Relaxed surfaces of Sb5Se5S2 (C2/m)

Miller indices refer to the conventional cell with roughly a = 13.6 Å, b = 4.2 Å, c = 12.4 Å, beta = 105.6°. A slab's termination, or an adsorbate's site, needn't be the most stable one. Unless it was free, the lattice is the bulk crystal's, which may come from another functional.

A (201) slab with S2Sb3Se4 beyond the crystal's formula (6 S, 13 Sb and 14 Se atoms), relaxed in r2SCAN+rVV10:
33
Lattice="4.1927 0 0 -2.0964 15.269 0 0 0 28.0927" pbc="T T F"
Se 2.096 10.39 7.102
Se 0 4.978 8.161
S 0 13.582 8.241
Sb 0 10.899 8.693
Sb 2.096 6.753 8.999
Se 2.096 1.938 9.435
Sb 2.096 14.163 9.746
S 0 8.392 9.943
Sb 0 3.43 10.266
Se 2.096 11.814 10.899
Se 2.096 5.633 11.385
Se 0 14.652 12.149
Sb 0 7.507 12.348
Sb 0 12.11 13.002
Se 2.096 9.19 13.17
S 0 2.609 13.457
Sb 0 0 14.046
S 2.096 12.66 14.636
Se 0 6.079 14.923
Sb 2.096 3.159 15.09
Sb 2.096 7.762 15.744
Se 2.096 0.617 15.943
Se 0 9.636 16.707
Se 0 3.455 17.194
Sb 2.096 11.839 17.827
S 2.096 6.877 18.15
Sb 0 1.106 18.347
Se 0 13.331 18.658
Sb 0 8.516 19.094
Sb 2.096 4.37 19.399
S 2.096 1.687 19.852
Se 2.096 10.291 19.932
Se 0 4.879 20.991

A (201) slab with S2SbSe3 beyond the crystal's formula (12 S, 26 Sb and 28 Se atoms), relaxed in r2SCAN+rVV10:
66
Lattice="8.3854 0 0 -2.0964 15.269 0 0 0 28.0927" pbc="T T F"
Se 2.032 10.603 7.038
Se 6.238 10.167 7.165
Sb 6.272 3.459 7.528
Se 4.218 4.968 8.065
S 4.349 13.643 8.078
Se -0.119 4.986 8.241
S -0.203 13.808 8.298
Sb 4.184 11.118 8.619
Sb 0.018 10.894 8.685
Sb 6.225 7.36 8.958
Se 6.027 2.033 9.668
Se 2.104 2.142 9.745
Sb 6.071 14.258 9.703
S -0.017 8.484 9.82
Sb 1.6 14.343 9.933
S 4.256 8.557 9.974
Sb 4.027 3.813 10.442
Sb 0.264 3.805 10.603
Se 2.074 11.903 10.841
Se 6.253 11.878 10.856
Se 6.183 5.874 11.271
Se 2.019 5.539 11.551
Se 0.042 14.602 12.168
Se 4.2 14.637 12.225
Sb 4.379 7.613 12.269
Sb 0.061 7.654 12.254
Sb 0.443 11.868 13.035
Sb 4.59 12.068 12.996
Se 6.311 9.202 13.224
Se 1.862 9.352 13.176
S -0.049 2.584 13.436
S 4.228 2.597 13.351
Sb 0 0 14.046
Sb 4.193 0 14.046
S 2.061 12.672 14.742
S 6.338 12.685 14.657
Se 4.428 5.917 14.916
Se -0.021 6.067 14.869
Sb 1.7 3.201 15.097
Sb 5.846 3.401 15.058
Sb 6.228 7.615 15.839
Sb 1.91 7.656 15.824
Se 2.089 0.632 15.868
Se 6.247 0.667 15.925
Se 4.27 9.73 16.541
Se 0.106 9.395 16.821
Se 0.036 3.391 17.237
Se 4.215 3.366 17.252
Sb 6.025 11.464 17.49
Sb 2.262 11.456 17.651
S 2.033 6.712 18.118
Sb 4.689 0.926 18.16
S 6.307 6.785 18.273
Se 4.185 13.127 18.348
Sb 0.218 1.011 18.39
Se 0.262 13.236 18.425
Sb 0.064 7.909 19.134
Sb 6.271 4.375 19.408
Sb 2.105 4.151 19.473
S 6.492 1.461 19.795
Se 6.408 10.283 19.852
S 1.94 1.626 20.015
Se 2.071 10.301 20.028
Sb 0.017 11.81 20.564
Se 0.051 5.102 20.928
Se 4.257 4.666 21.055

A (201) slab with S2Sb3Se beyond the crystal's formula (12 S, 28 Sb and 26 Se atoms), relaxed in r2SCAN+rVV10:
66
Lattice="8.3854 0 0 -2.0964 15.269 0 0 0 28.0927" pbc="T T F"
Sb 2.288 9.105 7.2
Se 6.441 9.649 7.154
Sb 6.179 3.083 7.554
Se -0.365 4.876 8.016
Se 4.195 4.626 8.137
S 0.15 13.357 8.312
S 4.251 13.476 8.311
Sb 4.37 10.38 8.68
Sb 0.01 10.172 8.806
Sb 6.343 6.679 9.01
S 3.385 8.102 9.165
Sb 2.219 13.921 9.737
Se 6.507 1.767 9.794
S 0.077 7.846 9.803
Sb -1.908 13.967 9.767
Se 1.91 1.926 9.884
Sb 3.88 3.56 10.644
Sb -0.011 3.431 10.714
Se 2.121 11.585 11.018
Se 6.304 11.698 11.038
Se 6.138 5.55 11.47
Se 2.244 5.367 11.643
Se -0.015 14.523 12.189
Se 4.189 14.5 12.221
Sb 4.054 7.265 12.285
Sb -0.109 7.308 12.484
Sb -0.188 11.994 13.042
Sb 3.88 11.991 13.039
Se 6.494 9.121 13.058
S -0.122 2.557 13.221
S 4.229 2.594 13.391
Se 1.98 9.018 13.396
Sb 0 0 14.046
Sb 4.193 0 14.046
Se 4.309 6.251 14.696
S 2.06 12.675 14.701
S 6.411 12.712 14.871
Se -0.205 6.148 15.034
Sb 2.409 3.278 15.054
Sb 6.478 3.275 15.051
Sb 6.398 7.961 15.609
Sb 2.235 8.004 15.807
Se 6.305 0.746 15.903
Se 2.1 0.769 15.871
Se 4.045 9.902 16.45
Se 0.151 9.719 16.623
Se -0.015 3.571 17.055
Se 4.168 3.684 17.075
Sb 2.409 11.709 17.449
Sb 6.3 11.838 17.378
Se 4.379 13.343 18.209
Sb 8.197 1.302 18.326
S 6.212 7.423 18.289
Se -0.217 13.502 18.299
Sb 4.07 1.348 18.356
S 2.904 7.167 18.928
Sb -0.054 8.59 19.083
Sb 6.28 5.097 19.286
Sb 1.919 4.889 19.412
S 2.039 1.793 19.782
S 6.139 1.912 19.781
Se 2.094 10.643 19.956
Se 6.654 10.393 20.077
Sb 0.11 12.186 20.539
Se -0.152 5.62 20.939
Sb 4.001 6.164 20.893

A (201) slab with S2Sb4Se5 beyond the crystal's formula (6 S, 14 Sb and 15 Se atoms), relaxed in r2SCAN+rVV10:
35
Lattice="4.1927 0 0 -2.0964 15.269 0 0 0 30.8028" pbc="T T F"
S 2.096 9.007 7.249
Sb 0 9.612 8.591
Se 2.096 12.712 9.059
Se 0 7.258 9.784
Sb 0 14.216 9.792
Se 0 0.767 11.16
Se 2.096 10.012 11.198
Sb 2.096 2.65 11.384
Sb 2.096 7.393 11.7
Se 0 4.592 11.979
S 0 13.31 12.191
Sb 0 10.467 13.027
S 0 8.052 13.51
Sb 2.096 14.231 13.679
Se 2.096 1.903 13.876
Sb 0 3.786 14.499
Se 2.096 11.739 14.86
Se 2.096 5.492 15.401
Se 0 14.513 15.942
Sb 0 7.198 16.304
Se 2.096 9.08 16.926
Sb 0 12.021 17.124
S 0 2.932 17.293
Sb 0 0.516 17.776
S 2.096 12.942 18.611
Se 0 6.392 18.824
Sb 2.096 3.59 19.103
Sb 2.096 8.333 19.419
Se 2.096 0.971 19.604
Se 0 10.216 19.643
Se 0 3.725 21.019
Sb 2.096 12.036 21.011
Se 0 13.541 21.744
Sb 0 1.372 22.212
S 2.096 1.976 23.553

A (201) slab with SbSe2 beyond the crystal's formula (4 S, 11 Sb and 12 Se atoms), relaxed in r2SCAN+rVV10:
27
Lattice="4.1927 0 0 -2.0964 15.269 0 0 0 27.5794" pbc="T T F"
Sb 2.096 13.649 7.477
Se 2.096 0.003 7.678
S 2.096 8.922 8.183
Sb 0 9.526 9.527
Se 2.096 12.854 9.947
Sb 0 14.648 10.704
Se 0 7.225 10.843
Se 0 1.318 11.194
Se 2.096 10.13 11.991
Sb 2.096 3.059 12.081
Sb 2.096 7.596 12.732
S 0 13.575 13.032
Se 0 4.773 13.187
Sb 0 10.983 13.79
Se 2.096 1.925 14.392
S 0 8.392 14.547
Sb 2.096 14.371 14.848
Sb 0 3.639 15.499
Se 2.096 11.837 15.588
Se 2.096 5.38 16.385
Se 0 14.742 16.737
Sb 0 7.319 16.875
Se 2.096 9.113 17.633
Sb 0 12.441 18.053
S 2.096 13.045 19.396
Se 0 6.694 19.901
Sb 2.096 8.318 20.102
